Relaxed structures from a DFT study of interstitial H in amorphous In-Ga-Zn oxide (In:Ga:Zn = 1:1:2)

They can include metastable forms and reference structures, such as a clean host or a free molecule. Learned potentials proposed many of the starting structures, and made any amorphous part.

A periodic cell (Ga18HIn18O90Zn36, charge +1), relaxed in r2SCAN:
163
Lattice="12.8108 0 0 0 12.8108 0 0 0 12.8108" pbc="T T T"
Ga 1.503 0.243 0.023
O 10.612 0.217 0.08
Zn 0.255 4.293 0.336
O 6.808 5.197 0.257
O 11.934 5.893 0.33
Ga 3.246 3.232 0.545
Zn 7.343 7.099 0.532
O 3.81 9.085 0.478
O 8.706 10.331 0.575
O 2.417 1.637 0.741
O 2.077 4.655 0.731
Zn 1.889 8.568 0.73
In 4.338 11.296 0.705
Ga 9.105 12.122 0.778
O 5.052 0.479 0.932
Ga 6.789 0.852 1.031
O 12.035 2.689 1.027
O 4.467 6.069 1.381
Ga 11.425 9.823 1.462
O 0.488 12.471 1.458
O 7.144 2.629 1.595
Ga 10.443 3.513 1.58
In 11.567 0.714 2.02
In 5.918 4.48 2.009
Ga 2.742 5.821 2.016
O 10.747 8.192 1.97
Zn 4.963 8.378 1.952
O 4.306 3.183 2.11
O 0.423 9.572 2.084
Zn 7.561 9.912 2.128
O 7.975 12.729 2.143
Zn 3.653 1.014 2.237
Zn 11.521 6.394 2.161
O 1.825 7.384 2.21
O 6.984 7.956 2.163
O 5.678 10.398 2.22
O 10.7 11.4 2.21
O 9.909 2.013 2.455
O 3.284 11.811 2.465
O 10.278 4.976 2.621
In 1.356 11.259 2.95
In 8.116 1.762 3.416
O 7.027 5.29 3.518
Ga 0.641 8.218 3.523
O 2.547 4.911 3.597
Zn 4.816 11.194 3.63
Zn 9.915 8.376 3.663
O 12.706 6.392 3.837
O 4.785 8.011 3.86
O 8.614 9.83 3.864
Zn 9.822 11.443 3.904
O 12.037 0.724 4.037
Zn 3.632 3.385 3.973
O 3.07 1.541 4.064
Zn 9.031 5.028 4.059
In 6.784 7.324 4.239
O 6.309 0.88 4.361
O 1.982 9.285 4.385
Ga 1.072 5.145 4.637
O 11.921 8.663 4.616
O 9.071 0.298 4.74
O 0.373 3.423 4.738
O 9.405 6.846 4.733
In 1.076 1.351 4.79
O 1.355 12.053 4.818
O 8.337 3.35 4.959
Ga 3.411 8.258 5.005
Zn 4.527 0.844 5.243
Zn 6.632 4.223 5.242
O 4.319 11.639 5.349
Zn 10.779 0.942 5.379
O 4.785 3.73 5.487
O 2.804 6.667 5.611
Ga 7.445 0.186 5.659
In 11.363 6.621 5.704
O 10.293 10.733 5.699
O 7.016 8.728 5.841
Ga 8.505 9.941 5.841
Zn 4.368 5.63 6.016
O 6.272 6.048 6.001
In 2.361 10.86 6.131
Ga 11.7 9.666 6.162
O 7.298 11.305 6.269
O 0.48 5.542 6.414
Zn 5.507 10.417 6.403
O 3.81 9.302 6.56
In 12.333 3.489 6.673
O 0.802 1.6 6.818
Zn 8.739 2.727 6.85
O 10.681 4.948 6.767
O 10.606 2.048 6.884
O 0.406 10.27 6.991
O 4.156 1.27 7.103
O 7.365 1.338 7.056
O 11.144 8.153 7.169
Zn 6.913 7.384 7.251
Zn 4.21 3.216 7.428
Zn 1.959 6.341 7.372
O 8.878 9.713 7.72
O 3.561 5.015 7.761
Zn 2.311 1.069 7.859
Zn 9.474 5.363 8.172
O 5.47 11.232 8.239
O 2.271 11.817 8.203
In 5.867 0.751 8.396
O 8.324 3.821 8.432
O 8.508 7.02 8.472
Ga 9.862 8.366 8.481
Zn 3.954 8.713 8.453
Ga 0.501 11.26 8.523
Zn 11.343 1.52 8.618
O 11.817 12.415 8.6
O 12.504 3.168 8.745
O 2.333 7.672 8.66
O 5.588 7.653 8.679
In 7.484 10.78 8.779
H 11.04 11.922 8.944
O 5.426 2.818 8.973
Zn 4.512 5.986 9.1
Zn 3.923 11.564 9.448
O 2.56 2.04 9.494
Ga 6.842 3.777 9.575
O 7.464 12.674 9.587
In 12.323 4.859 9.871
O 10.261 5.115 10.116
O 6.188 5.409 10.141
O 4.765 0.334 10.242
O 0.189 6.697 10.197
In 7.182 7.348 10.208
O 10.567 8.477 10.155
O 3.728 9.694 10.214
O 0.306 10.545 10.204
O 10.415 1.685 10.349
Zn 0.952 2.274 10.293
Zn 9.445 3.338 10.294
O 7.631 9.384 10.296
Ga 1.951 7.19 10.398
Zn 4.171 2.22 10.512
O 9.909 11.447 10.538
Zn 8.972 0.399 10.709
O 3.437 6.229 10.762
O 7.67 2.864 10.932
Zn 12.338 8.61 10.894
Zn 2.027 10.275 11.122
Zn 6.292 12.358 11.214
O 12.809 3.515 11.382
In 11.739 11.774 11.447
O 0.262 0.638 11.481
In 9.33 9.566 11.531
O 1.398 8.479 11.681
Ga 4.853 9.157 11.652
O 5.835 7.623 11.88
Zn 11.518 2.001 12.008
O 4.375 3.509 11.952
In 4.921 5.605 12.049
O 8.683 7.317 11.955
O 5.661 10.749 12.007
In 10.178 5.915 12.096
O 2.562 11.652 12.315
O 7.778 0.244 12.357
O 11.484 9.878 12.425
Zn 7.772 3.515 12.707
O 9.686 3.934 12.719

A periodic cell (Ga18HIn18O90Zn36, charge +1), relaxed in HSE06:
163
Lattice="12.8108 0 0 0 12.8108 0 0 0 12.8108" pbc="T T T"
Ga 1.505 0.24 0.017
O 10.613 0.2 0.08
Zn 0.23 4.298 0.327
O 6.785 5.192 0.26
O 11.897 5.887 0.32
Zn 7.319 7.097 0.52
O 3.811 9.103 0.469
Ga 3.231 3.247 0.55
O 8.707 10.335 0.56
O 2.428 1.636 0.71
Zn 1.898 8.556 0.721
In 4.334 11.311 0.689
O 2.044 4.641 0.772
Ga 9.11 12.117 0.788
O 5.061 0.471 0.95
O 12.017 2.676 1.015
Ga 6.794 0.842 1.055
O 4.45 6.027 1.376
Ga 11.43 9.817 1.474
O 0.49 12.485 1.455
O 7.135 2.621 1.611
Ga 10.42 3.484 1.554
In 11.563 0.709 2.013
In 5.906 4.472 2.002
Ga 2.734 5.817 2.03
O 10.753 8.201 1.992
Zn 4.971 8.454 1.963
O 4.295 3.189 2.11
O 0.427 9.574 2.102
Zn 7.569 9.906 2.134
Zn 3.633 1.02 2.223
Zn 11.484 6.387 2.161
O 1.855 7.398 2.216
O 6.962 7.953 2.153
O 5.682 10.432 2.204
O 10.71 11.4 2.207
O 7.984 12.726 2.153
O 9.899 1.994 2.447
O 3.264 11.811 2.436
O 10.239 4.955 2.563
In 1.348 11.267 2.933
In 8.121 1.754 3.424
O 7.019 5.283 3.501
Ga 0.661 8.215 3.532
O 2.533 4.927 3.624
Zn 4.793 11.223 3.607
Zn 9.934 8.354 3.7
O 12.708 6.392 3.792
O 8.643 9.82 3.831
O 4.802 8.092 3.871
Zn 9.82 11.432 3.9
O 12.027 0.733 4.021
Zn 3.615 3.39 3.966
Zn 9.043 5.014 4.042
O 3.04 1.55 4.053
In 6.74 7.296 4.213
O 6.318 0.901 4.375
O 1.995 9.294 4.399
Ga 0.995 5.091 4.566
O 9.069 0.289 4.742
O 0.288 3.398 4.711
O 9.55 6.771 4.728
O 11.97 8.634 4.662
In 1.056 1.347 4.775
O 1.316 12.051 4.793
O 8.342 3.339 4.958
Ga 3.44 8.306 5.03
Zn 4.519 0.89 5.24
Zn 6.633 4.212 5.225
O 4.245 11.692 5.31
Zn 10.766 0.971 5.357
O 4.787 3.7 5.473
Ga 7.443 0.156 5.646
O 2.893 6.721 5.643
O 10.28 10.692 5.689
In 11.41 6.621 5.755
O 7.199 8.574 5.791
Ga 8.499 9.913 5.824
Zn 4.38 5.602 6.02
O 6.274 6.017 5.985
In 2.311 10.873 6.113
O 7.228 11.246 6.146
Ga 11.698 9.659 6.175
O 0.52 5.533 6.353
Zn 5.408 10.59 6.447
O 3.812 9.376 6.578
In 12.356 3.489 6.688
O 0.858 1.649 6.79
O 10.619 2.065 6.875
Zn 8.731 2.704 6.862
O 10.781 4.985 6.893
O 0.392 10.291 6.999
O 4.192 1.265 7.119
O 7.404 1.268 7.072
Zn 6.931 7.342 7.242
O 11.13 8.171 7.193
Zn 1.992 6.324 7.337
Zn 4.228 3.211 7.429
O 8.852 9.752 7.732
O 3.574 5.001 7.766
Zn 2.336 1.073 7.857
Zn 9.478 5.364 8.214
O 2.264 11.827 8.198
O 5.506 11.295 8.272
In 5.898 0.773 8.424
O 8.312 3.829 8.422
Zn 3.948 8.706 8.448
O 8.512 7.028 8.499
Ga 9.837 8.396 8.487
Ga 0.499 11.274 8.533
Zn 11.321 1.526 8.616
O 11.816 12.422 8.599
O 2.345 7.642 8.658
O 5.594 7.652 8.661
O 12.518 3.158 8.754
In 7.488 10.78 8.827
O 5.446 2.826 8.972
H 11.056 11.934 8.978
Zn 4.502 5.993 9.108
O 2.566 2.036 9.499
Zn 3.927 11.595 9.461
Ga 6.847 3.8 9.572
O 7.483 12.67 9.61
In 12.298 4.844 9.872
O 10.258 5.098 10.148
O 6.187 5.422 10.145
O 0.191 6.668 10.179
In 7.17 7.355 10.205
O 10.558 8.494 10.156
O 3.733 9.713 10.202
O 0.305 10.55 10.206
O 4.784 0.358 10.251
Zn 0.952 2.277 10.279
Zn 9.431 3.33 10.349
O 7.641 9.377 10.314
O 10.41 1.686 10.351
Ga 1.943 7.168 10.388
Zn 4.175 2.24 10.509
O 9.936 11.435 10.546
Zn 8.996 0.374 10.733
O 3.43 6.223 10.773
O 7.643 2.881 10.932
Zn 12.335 8.598 10.881
Zn 2.025 10.259 11.118
Zn 6.3 12.386 11.233
O 0.002 3.514 11.375
O 0.26 0.617 11.479
In 9.34 9.562 11.538
In 11.748 11.752 11.472
Ga 4.847 9.17 11.646
O 1.4 8.462 11.669
O 5.819 7.63 11.864
Zn 11.542 1.978 11.996
O 4.351 3.53 11.959
O 8.676 7.302 11.956
O 5.641 10.766 11.99
In 4.912 5.61 12.051
In 10.144 5.893 12.112
O 2.557 11.649 12.306
O 7.784 0.254 12.379
O 11.495 9.872 12.439
Zn 7.74 3.507 12.714
O 9.658 3.911 12.7

A periodic cell (Ga18HIn18O90Zn36, charge +1), relaxed in r2SCAN:
163
Lattice="12.8108 0 0 0 12.8108 0 0 0 12.8108" pbc="T T T"
Ga 1.489 0.184 0.143
O 10.578 0.211 0.061
Zn 0.268 4.215 0.266
O 6.778 5.186 0.261
O 11.949 5.835 0.292
Zn 7.345 7.078 0.541
O 3.81 9.061 0.482
Ga 3.225 3.214 0.557
O 8.677 10.319 0.588
O 2.064 4.644 0.735
Zn 1.884 8.571 0.734
In 4.33 11.267 0.727
O 2.434 1.608 0.768
Ga 9.093 12.108 0.766
O 5.039 0.463 0.929
O 12.027 2.684 1.048
Ga 6.772 0.843 1.065
O 4.446 6.08 1.407
Ga 11.452 9.862 1.412
O 7.128 2.631 1.607
Ga 10.442 3.524 1.574
O 0.525 12.511 1.627
O 10.779 8.228 1.949
In 11.534 0.691 2.016
In 5.911 4.493 2.029
Ga 2.714 5.81 2.026
Zn 4.961 8.338 1.951
O 4.299 3.205 2.112
Zn 11.512 6.41 2.096
O 0.433 9.58 2.088
Zn 7.563 9.894 2.139
O 7.984 12.733 2.149
Zn 3.657 0.988 2.25
O 1.828 7.389 2.226
O 6.982 7.939 2.166
O 5.687 10.383 2.206
O 10.679 11.398 2.199
O 9.918 2.038 2.482
O 3.303 11.783 2.502
O 10.233 5.02 2.559
In 1.383 11.226 3.031
In 8.114 1.774 3.411
O 7.035 5.317 3.517
Ga 0.631 8.219 3.525
O 2.482 4.897 3.611
Zn 9.94 8.396 3.641
Zn 4.835 11.127 3.649
O 12.65 6.405 3.789
O 4.812 8.081 3.883
O 8.608 9.815 3.877
Zn 9.812 11.435 3.901
O 12.015 0.646 4.045
Zn 3.625 3.402 3.968
Zn 9.047 5.051 4.043
O 3.066 1.56 4.051
O 6.301 0.898 4.346
In 6.808 7.354 4.255
O 1.974 9.296 4.412
Ga 0.927 5.062 4.531
O 0.152 3.393 4.621
O 9.05 0.297 4.724
In 1.043 1.38 4.707
O 9.4 6.875 4.719
O 11.946 8.673 4.66
O 8.36 3.366 4.947
O 1.41 12.099 4.867
Ga 3.432 8.291 5.029
Zn 4.512 0.803 5.194
Zn 6.672 4.259 5.229
Zn 10.745 0.964 5.336
O 4.82 3.764 5.443
O 4.352 11.616 5.361
Ga 7.429 0.193 5.644
O 2.88 6.701 5.65
In 11.348 6.646 5.708
O 10.283 10.737 5.704
O 7.014 8.741 5.874
Ga 8.505 9.951 5.865
Zn 4.399 5.648 6.045
O 6.301 6.054 6.016
Ga 11.701 9.697 6.201
In 2.371 10.873 6.172
O 0.481 5.508 6.331
O 7.309 11.322 6.271
Zn 5.537 10.415 6.46
O 3.806 9.327 6.602
O 0.992 1.815 6.714
In 12.308 3.491 6.657
O 10.665 4.957 6.745
Zn 8.71 2.746 6.842
O 10.574 2.024 6.869
O 7.345 1.353 7.04
O 0.347 10.448 7.024
O 4.194 1.261 7.074
O 11.161 8.168 7.193
Zn 4.343 3.206 7.315
Zn 1.944 6.293 7.325
Zn 6.93 7.389 7.274
Zn 2.358 1.015 7.728
O 8.878 9.708 7.744
O 3.54 4.927 7.775
Zn 9.502 5.349 8.199
O 2.361 11.857 8.203
O 5.541 11.236 8.287
In 5.864 0.721 8.381
O 8.312 3.825 8.432
O 8.518 7.007 8.488
Ga 9.868 8.361 8.503
Zn 3.923 8.655 8.459
Zn 11.182 1.458 8.587
O 2.319 7.591 8.65
Ga 0.535 11.424 8.567
O 12.466 3.132 8.709
O 5.565 7.609 8.678
In 7.592 10.824 8.883
O 5.409 2.804 8.972
O 12.433 0.104 9.108
H 2.329 3.09 9.132
Zn 4.485 5.948 9.098
O 2.448 2.187 9.469
Zn 3.97 11.491 9.457
Ga 6.838 3.767 9.573
O 7.416 12.736 9.625
In 12.374 4.751 9.935
Zn 0.604 1.781 10.106
O 10.297 5.077 10.11
O 0.307 10.48 10.144
O 4.673 0.357 10.223
O 6.168 5.388 10.15
O 0.173 6.628 10.206
In 7.164 7.327 10.21
O 10.556 8.442 10.184
O 3.693 9.654 10.211
O 7.614 9.352 10.327
O 10.373 1.674 10.372
Zn 9.435 3.342 10.356
Ga 1.921 7.149 10.399
Zn 4.221 2.219 10.541
O 9.738 11.422 10.563
Zn 8.919 0.432 10.768
O 3.41 6.184 10.762
O 7.642 2.857 10.944
Zn 12.335 8.623 10.884
Zn 1.989 10.262 11.134
In 11.672 11.81 11.184
Zn 6.224 12.407 11.234
O 0.07 3.334 11.341
Ga 4.834 9.143 11.649
In 9.321 9.535 11.568
O 0.239 0.56 11.657
O 1.384 8.448 11.684
O 4.337 3.504 11.949
O 5.818 7.611 11.884
O 8.674 7.285 11.963
O 5.595 10.768 11.96
Zn 11.494 1.959 12.056
In 4.899 5.605 12.061
In 10.192 5.91 12.065
O 7.722 0.243 12.376
O 11.478 9.938 12.377
O 2.525 11.593 12.38
Zn 7.757 3.511 12.722
O 9.676 3.919 12.699

A periodic cell (Ga18HIn18O90Zn36, charge +1), relaxed in HSE06:
163
Lattice="12.8108 0 0 0 12.8108 0 0 0 12.8108" pbc="T T T"
Ga 1.489 0.181 0.133
O 10.576 0.2 0.065
Zn 0.248 4.208 0.266
O 6.761 5.178 0.261
O 11.917 5.818 0.286
Zn 7.326 7.073 0.529
O 3.815 9.075 0.471
Ga 3.216 3.225 0.556
O 8.68 10.321 0.585
O 2.448 1.604 0.729
Zn 1.894 8.567 0.726
In 4.325 11.276 0.715
O 2.039 4.629 0.763
Ga 9.098 12.102 0.781
O 5.051 0.45 0.944
O 12.011 2.669 1.043
Ga 6.778 0.833 1.09
O 4.433 6.046 1.393
Ga 11.458 9.857 1.425
O 7.12 2.622 1.622
Ga 10.427 3.499 1.564
O 0.525 12.525 1.619
In 11.533 0.688 2.012
In 5.9 4.485 2.017
Ga 2.708 5.81 2.028
O 10.801 8.229 1.966
Zn 4.964 8.393 1.959
O 4.292 3.206 2.105
Zn 11.499 6.396 2.103
O 0.439 9.59 2.105
Zn 7.563 9.885 2.146
Zn 3.638 0.991 2.232
O 1.849 7.403 2.225
O 6.961 7.93 2.159
O 5.681 10.399 2.2
O 10.692 11.401 2.201
O 7.99 12.727 2.162
O 9.908 2.02 2.478
O 10.216 4.997 2.529
O 3.283 11.782 2.476
In 1.373 11.243 3.015
In 8.117 1.771 3.42
O 7.025 5.304 3.501
Ga 0.644 8.222 3.53
O 2.485 4.919 3.625
Zn 4.807 11.15 3.632
Zn 9.953 8.371 3.661
O 12.671 6.412 3.766
O 8.637 9.803 3.84
O 4.811 8.117 3.891
Zn 9.797 11.425 3.896
O 12.018 0.693 4.029
O 3.043 1.56 4.039
Zn 3.603 3.401 3.954
Zn 9.062 5.036 4.039
In 6.761 7.317 4.23
O 6.309 0.93 4.363
O 1.984 9.302 4.423
Ga 0.915 5.067 4.517
O 0.156 3.402 4.643
O 9.052 0.293 4.726
In 1.038 1.383 4.717
O 9.522 6.813 4.711
O 11.986 8.656 4.698
O 1.363 12.094 4.849
O 8.355 3.356 4.951
Ga 3.444 8.315 5.046
Zn 4.507 0.843 5.197
Zn 6.658 4.244 5.21
Zn 10.738 0.99 5.315
O 4.274 11.66 5.329
O 4.807 3.734 5.434
Ga 7.429 0.165 5.628
O 2.915 6.73 5.669
In 11.384 6.651 5.747
O 10.262 10.705 5.699
O 7.174 8.594 5.821
Ga 8.491 9.923 5.843
Zn 4.388 5.618 6.043
O 6.28 6.021 6.002
O 7.22 11.256 6.098
Ga 11.691 9.695 6.21
In 2.321 10.874 6.151
O 0.495 5.53 6.314
Zn 5.441 10.561 6.491
O 3.806 9.374 6.608
O 1.024 1.833 6.707
In 12.326 3.506 6.67
O 10.724 4.979 6.815
O 10.594 2.037 6.861
Zn 8.712 2.722 6.851
O 0.33 10.462 7.031
O 4.222 1.257 7.094
O 7.395 1.276 7.06
O 11.132 8.19 7.208
Zn 4.348 3.204 7.319
Zn 1.963 6.293 7.319
Zn 6.941 7.343 7.261
Zn 2.377 1.011 7.727
O 3.544 4.923 7.781
O 8.835 9.753 7.755
Zn 9.51 5.353 8.227
O 2.361 11.852 8.191
O 5.58 11.285 8.307
In 5.897 0.746 8.409
O 8.306 3.831 8.422
O 8.521 7.017 8.511
Ga 9.835 8.399 8.505
Zn 3.927 8.657 8.456
Zn 11.195 1.462 8.581
Ga 0.538 11.433 8.572
O 12.486 3.146 8.71
O 2.335 7.583 8.659
O 5.574 7.609 8.664
O 5.428 2.816 8.967
In 7.591 10.822 8.951
O 12.458 0.121 9.095
H 2.313 3.086 9.122
Zn 4.479 5.957 9.107
O 2.448 2.193 9.465
Zn 3.981 11.52 9.46
Ga 6.844 3.79 9.57
O 7.428 12.734 9.655
In 12.358 4.741 9.95
Zn 0.606 1.778 10.104
O 10.296 5.062 10.138
O 0.307 10.491 10.145
O 4.688 0.383 10.226
O 6.169 5.401 10.15
O 0.184 6.604 10.193
In 7.158 7.331 10.207
O 10.548 8.475 10.176
O 3.708 9.677 10.201
O 10.374 1.671 10.365
Zn 9.426 3.327 10.37
Ga 1.92 7.136 10.398
O 7.625 9.342 10.357
Zn 4.217 2.245 10.529
O 9.757 11.409 10.583
Zn 8.941 0.411 10.793
O 3.408 6.18 10.774
O 7.626 2.875 10.94
Zn 12.333 8.617 10.866
Zn 1.993 10.25 11.127
In 11.679 11.788 11.207
O 0.065 3.326 11.339
Zn 6.224 12.441 11.262
Ga 4.838 9.158 11.644
In 9.335 9.527 11.584
O 0.233 0.541 11.652
O 1.387 8.439 11.673
O 4.321 3.522 11.95
O 5.808 7.616 11.868
Zn 11.5 1.94 12.05
O 8.676 7.268 11.966
O 5.583 10.786 11.95
In 4.895 5.61 12.062
In 10.159 5.875 12.087
O 7.728 0.256 12.399
O 11.487 9.934 12.391
O 2.523 11.593 12.371
Zn 7.736 3.497 12.727
O 9.655 3.893 12.698

A periodic cell (Ga18HIn18O90Zn36, charge +1), relaxed in r2SCAN:
163
Lattice="12.8108 0 0 0 12.8108 0 0 0 12.8108" pbc="T T T"
Ga 1.5 0.237 0.115
O 10.723 0.263 0.193
Zn 0.32 4.282 0.304
O 6.846 5.156 0.284
Ga 9.099 12.132 0.307
O 11.978 5.878 0.382
Ga 3.299 3.251 0.544
Zn 7.374 7.059 0.562
O 3.872 9.068 0.553
O 2.538 1.626 0.663
O 2.135 4.676 0.709
O 8.786 10.32 0.68
Zn 1.934 8.511 0.771
In 4.385 11.264 0.814
O 5.124 0.438 1.037
O 12.17 2.712 1.087
Ga 6.848 0.828 1.162
O 4.494 6.022 1.415
Ga 11.47 9.857 1.429
Ga 10.615 3.558 1.635
O 7.219 2.618 1.692
O 0.649 12.654 1.705
O 10.791 8.228 1.971
O 0.498 9.541 2.038
O 8.231 12.726 2.045
O 4.342 3.172 2.135
In 5.953 4.487 2.056
Ga 2.761 5.797 2.058
Zn 4.988 8.4 2.055
Zn 7.556 9.874 2.089
In 11.564 0.598 2.157
Zn 3.659 1.05 2.239
Zn 11.527 6.437 2.186
O 7.008 7.944 2.183
O 1.889 7.379 2.297
O 5.723 10.407 2.349
O 10.953 11.319 2.426
O 10.106 2.083 2.562
O 3.387 11.866 2.583
O 10.316 5.009 2.67
In 1.505 11.171 2.88
In 8.313 1.899 3.422
Zn 9.347 11.632 3.424
Ga 0.622 8.259 3.544
O 2.466 4.842 3.599
O 7.067 5.306 3.557
Zn 9.997 8.498 3.682
Zn 5.074 11.559 3.694
O 12.695 6.488 3.907
O 4.799 7.9 3.913
O 8.63 9.885 3.927
Zn 3.65 3.393 3.99
O 2.948 1.578 4.056
Zn 9.069 5.074 4.103
O 5.974 0.544 4.233
O 11.968 0.589 4.264
In 6.863 7.35 4.284
O 1.982 9.315 4.415
O 11.894 8.802 4.623
O 8.876 0.318 4.697
In 0.949 1.569 4.677
O 0.208 3.555 4.714
Ga 1.066 5.232 4.717
O 9.388 6.932 4.711
O 1.25 12.022 4.797
H 0.272 12.112 4.886
O 8.331 3.366 4.99
Ga 3.402 8.232 5.005
Zn 4.269 0.783 5.31
Zn 6.643 4.268 5.289
O 4.146 11.589 5.419
O 4.789 3.758 5.492
Ga 7.224 0.208 5.557
O 2.724 6.635 5.584
Zn 10.647 0.254 5.663
In 11.332 6.663 5.734
O 10.308 11.032 5.819
O 7.033 8.781 5.861
Ga 8.497 10.093 5.858
Zn 4.358 5.667 6.012
O 6.269 6.078 6.041
Ga 11.623 9.792 6.17
In 2.327 10.791 6.216
O 7.189 11.353 6.254
Zn 5.446 10.387 6.402
O 0.407 5.576 6.488
In 12.15 3.412 6.633
O 3.792 9.214 6.597
O 0.789 1.638 6.723
O 10.565 4.931 6.669
O 7.15 1.415 6.908
O 10.539 1.805 6.888
Zn 8.736 2.603 6.854
O 0.332 10.424 6.993
O 4.066 1.316 7.136
O 11.07 8.248 7.13
Zn 6.904 7.447 7.268
Zn 4.205 3.251 7.437
Zn 1.931 6.346 7.404
O 8.831 9.803 7.733
O 3.574 5.054 7.762
Zn 2.208 1.114 7.868
Zn 9.433 5.36 8.146
O 2.265 11.83 8.211
O 5.414 11.195 8.258
In 5.78 0.745 8.366
O 8.34 3.769 8.424
O 8.521 7.046 8.47
Ga 9.823 8.441 8.483
Zn 3.954 8.697 8.522
Ga 0.469 11.334 8.601
Zn 11.308 1.399 8.651
O 12.367 3.148 8.694
O 2.326 7.666 8.698
O 5.606 7.661 8.724
In 7.396 10.759 8.857
O 5.421 2.816 8.993
Zn 4.537 5.98 9.122
O 11.955 12.482 9.076
Zn 3.859 11.546 9.448
O 2.479 2.118 9.481
Ga 6.867 3.741 9.592
O 7.376 12.709 9.55
In 12.359 4.832 9.821
O 10.284 5.155 10.1
O 10.583 8.619 10.122
O 4.673 0.341 10.232
O 6.226 5.386 10.153
O 0.186 6.674 10.237
In 7.207 7.319 10.229
O 0.381 10.452 10.225
Zn 9.526 3.377 10.257
O 7.668 9.349 10.332
O 3.747 9.693 10.285
O 10.39 1.686 10.416
Zn 0.878 2.152 10.358
Ga 1.955 7.165 10.439
Zn 4.098 2.255 10.49
Zn 8.781 0.641 10.629
O 3.469 6.225 10.779
O 7.75 2.856 10.942
Zn 12.367 8.656 10.905
O 9.569 11.602 11.145
Zn 2.038 10.261 11.223
In 11.665 11.854 11.175
Zn 6.171 12.427 11.247
O 12.766 3.501 11.365
O 0.295 0.624 11.576
In 9.345 9.48 11.633
O 1.437 8.431 11.739
Ga 4.889 9.158 11.71
O 4.429 3.507 11.947
O 5.874 7.611 11.913
O 8.736 7.281 11.987
Zn 11.504 1.972 12.125
In 4.947 5.598 12.076
In 10.25 5.874 12.111
O 5.692 10.763 12.066
O 7.649 0.364 12.343
O 11.504 9.932 12.387
O 2.524 11.565 12.524
Zn 7.852 3.495 12.742
O 9.756 3.913 12.787
